Relaxed point defects in GaV3O9 (C2/c)

Each is one defect in a periodic cell, named by the atoms that it adds and removes. Nearby atoms may have rearranged, and its site needn't be the most stable one. Unless it was free, the lattice is the bulk crystal's, which may come from another functional.

Si in place of one V atom (Ga6O54SiV17, charge -1), loosely relaxed in r2SCAN:
78
Lattice="-5.8318 0 8.059 -8.1051 0 -8.0666 -6.9685 -10.4074 -0.0038" pbc="T T T"
O -10.019 -2.638 -7.347
V -14.498 -9.596 -6.579
V -9.564 -3.589 -6.052
O -10.912 -4.624 -5.607
V -11.662 -6.229 -5.507
O -13.315 -6.076 -5.384
O -7.884 -0.171 -5.263
O -9.112 -2.631 -4.762
O -10.998 -6.954 -4.045
Ga -7.568 -1.698 -4.046
O -13.023 -4.348 -3.288
O -5.992 -0.829 -3.313
O -14.218 -6.759 -2.782
O -7.269 -3.228 -2.795
O -8.682 -7.859 -2.703
O -8.741 -0.895 -2.69
V -10.342 -7.687 -2.581
V -10.404 -0.723 -2.581
O -11.126 -9.275 -2.485
O -11.17 -2.322 -2.52
V -12.478 -10.293 -2.025
V -12.479 -3.404 -2.021
O -13.83 -9.276 -1.56
O -6.862 -5.765 -1.614
V -14.612 -7.686 -1.463
V -7.631 -4.179 -1.471
O -13.785 -2.318 -1.52
O -16.271 -7.86 -1.34
O -10.74 -6.76 -1.261
O -9.281 -4.362 -1.329
O -2.282 -0.9 -1.35
O -17.762 -10.209 -1.241
O -3.758 -3.232 -1.246
O -11.937 -4.35 -0.755
O -5.03 -0.831 -0.73
O -6.996 -10.362 0.002
Ga -17.459 -8.687 0.003
O -13.957 -6.954 0.002
O -6.95 -3.456 -0.012
Ga -3.458 -1.704 0.003
Ga -10.361 -5.295 0.054
O -15.888 -9.589 0.723
O -8.871 -6.164 0.737
O -17.098 -7.152 1.219
O -3.14 -0.181 1.226
O -18.657 -9.448 1.341
O -11.644 -6.075 1.345
O -10.186 -3.687 1.251
O -4.63 -2.563 1.329
V -13.297 -6.228 1.466
V -6.291 -2.744 1.455
O -7.189 -8.053 1.59
O -14.046 -4.623 1.566
O -7.073 -1.153 1.561
Si -8.425 -7.009 2.011
V -8.425 -0.128 2.012
O -9.655 -8.063 2.43
V -10.459 -9.602 2.532
O -9.775 -1.154 2.463
V -10.564 -2.742 2.565
O -12.13 -9.445 2.67
O -12.225 -2.556 2.689
O -13.691 -7.152 2.798
O -6.669 -3.688 2.768
O -14.898 -9.589 3.294
O -7.987 -6.163 3.288
O -9.864 -10.369 4.02
Ga -13.325 -8.687 4.013
Ga -6.495 -5.293 3.969
O -9.908 -3.459 4.031
O -11.788 -7.755 4.743
O -13.027 -10.21 5.256
O -7.572 -4.355 5.35
V -9.224 -4.181 5.488
O -9.986 -5.768 5.632
V -11.341 -6.805 6.041
V -6.451 -0.722 6.604
O -10.891 -7.752 7.34

Si in place of one V atom (Ga6O54SiV17, charge +1), loosely relaxed in r2SCAN:
78
Lattice="-5.8318 0 8.059 -8.1051 0 -8.0666 -6.9685 -10.4074 -0.0038" pbc="T T T"
O -10.166 -2.864 -7.471
Si -14.007 -8.999 -7.362
V -9.588 -3.583 -6.087
O -14.837 -8.506 -5.926
V -11.58 -6.223 -5.394
O -10.874 -4.592 -5.431
O -13.238 -6.101 -5.24
O -9.057 -2.425 -4.972
O -17.887 -10.384 -3.983
O -10.922 -6.915 -3.91
Ga -7.488 -2.071 -3.927
O -13.158 -4.036 -3.351
O -6.051 -0.936 -3.352
O -7.269 -3.651 -2.912
O -14.2 -6.597 -2.665
O -8.615 -1.101 -2.714
O -11.158 -9.338 -2.556
O -8.689 -7.914 -2.568
V -10.264 -0.793 -2.555
V -10.356 -7.754 -2.478
O -11.135 -2.327 -2.398
V -12.53 -10.331 -2.097
V -12.548 -3.299 -1.984
O -13.847 -9.233 -1.702
V -7.724 -4.378 -1.464
O -3.878 -3.091 -1.534
V -14.565 -7.642 -1.422
O -9.369 -4.611 -1.432
O -6.855 -5.94 -1.293
O -13.746 -2.193 -1.309
O -17.462 -10.24 -1.231
O -16.23 -7.81 -1.237
O -2.251 -0.797 -1.182
O -10.775 -6.915 -1.092
O -12.13 -4.464 -0.857
O -5.092 -0.807 -0.758
O -7.248 -3.371 -0.131
Ga -3.539 -1.79 -0.083
O -6.927 -10.07 0.039
Ga -10.596 -5.266 -0.016
Ga -17.141 -8.791 0.146
O -13.884 -7.06 0.089
O -15.587 -9.665 0.8
O -6.957 -7.494 0.977
O -9.045 -5.916 0.956
O -10.326 -3.579 1.015
O -4.742 -2.871 1.071
O -18.445 -9.541 1.251
O -17.013 -7.149 1.327
O -11.676 -6.017 1.433
V -6.379 -2.89 1.358
O -3.324 -0.483 1.361
V -13.321 -6.267 1.553
O -14.105 -4.679 1.603
O -6.915 -1.26 1.757
V -8.434 -7.058 1.993
V -8.297 -0.234 2.128
O -9.679 -8.27 2.223
V -10.595 -2.778 2.444
O -9.673 -1.268 2.497
V -10.513 -9.795 2.591
O -6.782 -3.933 2.59
O -12.248 -2.507 2.608
O -12.14 -9.493 2.814
O -13.69 -7.186 2.899
O -14.882 -9.683 3.431
O -7.943 -6.308 3.395
O -10.039 -3.765 3.806
Ga -6.415 -5.233 4.023
Ga -13.361 -8.698 4.114
O -11.813 -7.676 4.836
O -7.689 -4.332 5.241
O -12.985 -10.183 5.351
V -9.339 -4.217 5.365
O -10.036 -5.813 5.857
V -11.346 -6.889 6.206
V -6.424 -0.601 6.745
O -10.985 -8.077 7.464

Si in place of one V atom (Ga6O54SiV17, atomic moments summing to 0.9 μB), loosely relaxed in r2SCAN:
78
Lattice="-5.8318 0 8.059 -8.1051 0 -8.0666 -6.9685 -10.4074 -0.0038" pbc="T T T"
O -10.023 -2.646 -7.352
V -14.49 -9.63 -6.592
V -9.565 -3.591 -6.054
O -10.916 -4.63 -5.616
V -11.661 -6.229 -5.481
O -13.32 -6.076 -5.368
O -7.896 -0.182 -5.275
O -9.112 -2.63 -4.765
O -10.987 -6.904 -3.989
Ga -7.569 -1.7 -4.04
O -12.996 -4.33 -3.297
O -6.001 -0.804 -3.314
O -14.326 -6.76 -2.867
O -7.262 -3.227 -2.802
O -8.667 -7.873 -2.715
O -8.738 -0.878 -2.691
V -10.315 -7.667 -2.553
V -10.4 -0.717 -2.574
O -11.126 -9.239 -2.475
O -11.158 -2.317 -2.517
V -12.479 -10.27 -2.027
V -12.478 -3.378 -2.026
O -13.83 -9.238 -1.57
O -6.871 -5.782 -1.623
V -14.639 -7.666 -1.492
V -7.617 -4.183 -1.483
O -13.799 -2.321 -1.53
O -2.288 -0.893 -1.357
O -16.286 -7.87 -1.327
O -9.268 -4.356 -1.305
O -17.767 -10.211 -1.236
O -10.631 -6.76 -1.18
O -3.766 -3.243 -1.244
O -11.961 -4.331 -0.755
O -5.024 -0.816 -0.74
O -13.964 -6.903 -0.057
O -6.989 -10.364 -0.01
Ga -17.468 -8.692 0.018
Ga -10.411 -5.22 0.049
O -6.925 -3.479 -0.023
Ga -3.461 -1.715 -0.011
O -15.899 -9.596 0.723
O -8.846 -6.081 0.819
O -3.134 -0.2 1.228
O -17.106 -7.178 1.262
O -11.637 -6.069 1.327
O -10.168 -3.682 1.258
O -4.637 -2.553 1.327
O -18.656 -9.476 1.353
V -13.296 -6.227 1.438
V -6.293 -2.742 1.441
O -7.082 -1.162 1.536
O -7.179 -8.054 1.582
O -14.041 -4.628 1.576
Si -8.429 -7.098 2.005
V -8.427 -0.133 2.008
O -9.672 -8.068 2.415
V -10.473 -9.639 2.532
O -9.774 -1.156 2.483
O -12.138 -9.478 2.65
V -10.567 -2.734 2.573
O -12.225 -2.541 2.682
O -13.68 -7.178 2.753
O -6.688 -3.694 2.756
O -8.013 -6.092 3.202
O -14.893 -9.593 3.284
O -9.873 -10.365 4.022
Ga -13.322 -8.697 3.994
Ga -6.443 -5.224 3.97
O -9.937 -3.472 4.037
O -11.782 -7.774 4.735
O -13.027 -10.221 5.241
O -7.586 -4.353 5.315
V -9.238 -4.187 5.489
O -9.981 -5.787 5.619
V -11.342 -6.82 6.034
V -6.458 -0.724 6.588
O -10.897 -7.758 7.344

Si in place of one V atom (Ga6O54SiV17, charge +3), loosely relaxed in r2SCAN:
78
Lattice="-5.8318 0 8.059 -8.1051 0 -8.0666 -6.9685 -10.4074 -0.0038" pbc="T T T"
Si -14.3 -9.027 -7.436
O -10.066 -2.638 -7.366
V -9.53 -3.562 -6.088
O -14.263 -10.204 -5.965
O -10.798 -4.725 -5.683
V -11.634 -6.268 -5.509
O -13.27 -5.99 -5.364
O -9.042 -2.567 -4.811
O -11.03 -6.933 -4.003
Ga -14.483 -5.19 -4.02
Ga -7.505 -1.985 -3.843
O -6.108 -0.763 -3.37
O -12.987 -4.177 -3.313
O -14.023 -6.66 -2.78
O -8.696 -0.909 -2.773
O -8.725 -7.868 -2.678
O -7.155 -3.439 -2.693
V -10.353 -0.69 -2.638
O -11.154 -9.271 -2.461
V -10.381 -7.676 -2.541
O -11.128 -2.256 -2.433
V -12.52 -10.289 -2.049
V -12.5 -3.271 -1.999
O -13.82 -9.212 -1.539
V -14.472 -7.58 -1.472
O -13.818 -2.217 -1.502
O -16.163 -7.687 -1.423
O -6.935 -5.975 -1.374
O -9.321 -4.379 -1.354
V -7.665 -4.305 -1.352
O -2.359 -0.881 -1.363
O -17.675 -10.089 -1.343
O -3.806 -3.256 -1.308
O -10.735 -6.744 -1.196
O -12.058 -4.313 -0.76
O -5.119 -0.91 -0.806
O -7.036 -10.032 -0.278
Ga -17.154 -8.624 -0.178
O -13.903 -6.925 0.049
Ga -10.516 -5.187 0
Ga -3.533 -1.752 -0.036
O -7.075 -3.516 0.079
O -16.029 -9.806 0.713
O -8.906 -5.91 0.808
O -10.251 -3.606 1.193
O -3.292 -0.23 1.181
O -17.187 -7.346 1.267
O -4.682 -2.648 1.293
O -7.029 -7.881 1.365
O -11.604 -6.019 1.38
V -13.26 -6.157 1.506
O -13.976 -4.534 1.52
V -6.332 -2.756 1.504
O -18.877 -9.787 1.571
O -7.033 -1.136 1.627
V -8.41 -6.987 1.988
V -8.444 -0.188 2.067
O -9.698 -8.106 2.339
V -10.547 -9.66 2.496
V -10.533 -2.828 2.642
O -12.183 -9.375 2.673
O -9.657 -1.296 2.715
O -6.722 -3.679 2.841
O -12.184 -2.552 2.779
O -13.653 -7.037 2.872
O -14.98 -9.469 3.204
O -7.908 -6.167 3.356
O -9.88 -10.404 3.952
Ga -13.409 -8.626 3.984
O -9.985 -3.811 4.011
O -11.829 -7.815 4.928
O -13.187 -10.268 5.071
O -7.635 -4.479 5.416
V -9.289 -4.335 5.543
O -10.092 -5.936 5.959
V -11.428 -6.958 6.274
V -6.551 -0.66 6.497
O -11.018 -8.136 7.654

Si in place of one V atom (Ga6O54SiV17, charge +2, atomic moments summing to 0.8 μB), loosely relaxed in r2SCAN:
78
Lattice="-5.8318 0 8.059 -8.1051 0 -8.0666 -6.9685 -10.4074 -0.0038" pbc="T T T"
Si -14.433 -8.974 -7.53
O -10.12 -2.71 -7.44
O -13.607 -10.037 -6.428
V -9.553 -3.593 -6.148
O -10.801 -4.761 -5.682
O -7.685 -0.15 -5.724
V -11.601 -6.314 -5.438
O -13.234 -6.045 -5.262
O -9.035 -2.56 -4.924
Ga -7.482 -1.824 -4.057
Ga -14.447 -5.177 -3.974
O -10.962 -6.879 -3.904
O -6.065 -0.686 -3.436
O -13.018 -4.039 -3.299
O -8.709 -0.752 -3.004
O -7.24 -3.278 -2.782
V -10.355 -0.621 -2.729
O -8.671 -7.905 -2.639
O -13.971 -6.583 -2.64
V -10.322 -7.665 -2.461
O -11.126 -9.244 -2.405
O -11.039 -2.206 -2.389
V -12.503 -10.282 -2.073
V -12.44 -3.211 -1.972
O -17.635 -9.95 -1.476
O -13.821 -9.221 -1.547
O -6.8 -5.868 -1.48
V -7.614 -4.213 -1.454
O -2.379 -1.005 -1.466
V -14.391 -7.571 -1.372
O -9.257 -4.424 -1.382
O -13.708 -2.107 -1.402
O -3.899 -3.346 -1.341
O -16.077 -7.618 -1.219
O -10.645 -6.757 -1.097
O -5.14 -0.956 -0.863
O -11.98 -4.286 -0.78
O -7.245 -9.878 -0.382
O -19.12 -8.152 -0.332
Ga -17.135 -8.654 -0.113
Ga -3.556 -1.789 -0.098
Ga -10.437 -5.127 0.032
O -7.064 -3.428 -0.007
O -13.713 -7.046 0.161
O -16.186 -10 0.731
O -8.863 -5.86 0.914
O -3.33 -0.213 1.093
O -10.107 -3.504 1.166
O -4.7 -2.644 1.277
O -7.097 -7.91 1.41
O -17.156 -7.437 1.378
O -14.006 -4.569 1.44
O -11.534 -5.868 1.467
V -6.349 -2.77 1.483
V -13.18 -6.129 1.567
O -7.059 -1.157 1.713
V -8.434 -6.975 2.071
V -8.478 -0.211 2.118
V -10.602 -9.661 2.42
O -9.741 -8.107 2.361
O -12.236 -9.336 2.587
V -10.474 -2.842 2.643
O -12.131 -2.603 2.714
O -6.733 -3.769 2.76
O -9.621 -1.306 2.896
O -13.563 -6.953 2.975
O -15.024 -9.37 3.125
O -7.86 -6.241 3.462
O -3.058 -0.062 3.881
Ga -13.42 -8.641 3.963
O -9.969 -3.917 3.976
O -13.236 -10.341 4.965
O -11.804 -7.906 4.973
O -7.614 -4.42 5.425
V -9.276 -4.394 5.516
O -9.99 -6.069 5.89
V -11.379 -6.985 6.263
V -6.586 -0.655 6.436
